Relaxed structures from a DFT study of CoO2 (P-3m1)

They can include metastable forms and reference structures, such as a clean host or a free molecule. Learned potentials proposed many of the starting structures, and made any amorphous part.

A crystal (CoO2, net moment 1.6 μB), relaxed in rev-vdW-DF2:
{"group": "C2/m", "cell": {"a": 4.86, "b": 2.805, "c": 4.26, "beta": 90.02}, "sites": [["Co", "2b", 0, 0.5, 0], ["O", "4i", 0.1667, 0, 0.7822]]}

A crystal (CoO2, net moment 1.7 μB), relaxed in rev-vdW-DF2:
{"group": "Cmce", "cell": {"a": 2.81, "b": 4.851, "c": 8.77}, "sites": [["Co", "4a", 0, 0, 0], ["O", "8f", 0, 0.1665, 0.6058]]}

A crystal (CoO2, net moment 1.6 μB), relaxed in rev-vdW-DF2:
{"group": "R-3m", "cell": {"a": 2.806, "c": 13.803}, "sites": [["Co", "3a", 0, 0, 0], ["O", "6c", 0, 0, 0.4005]]}
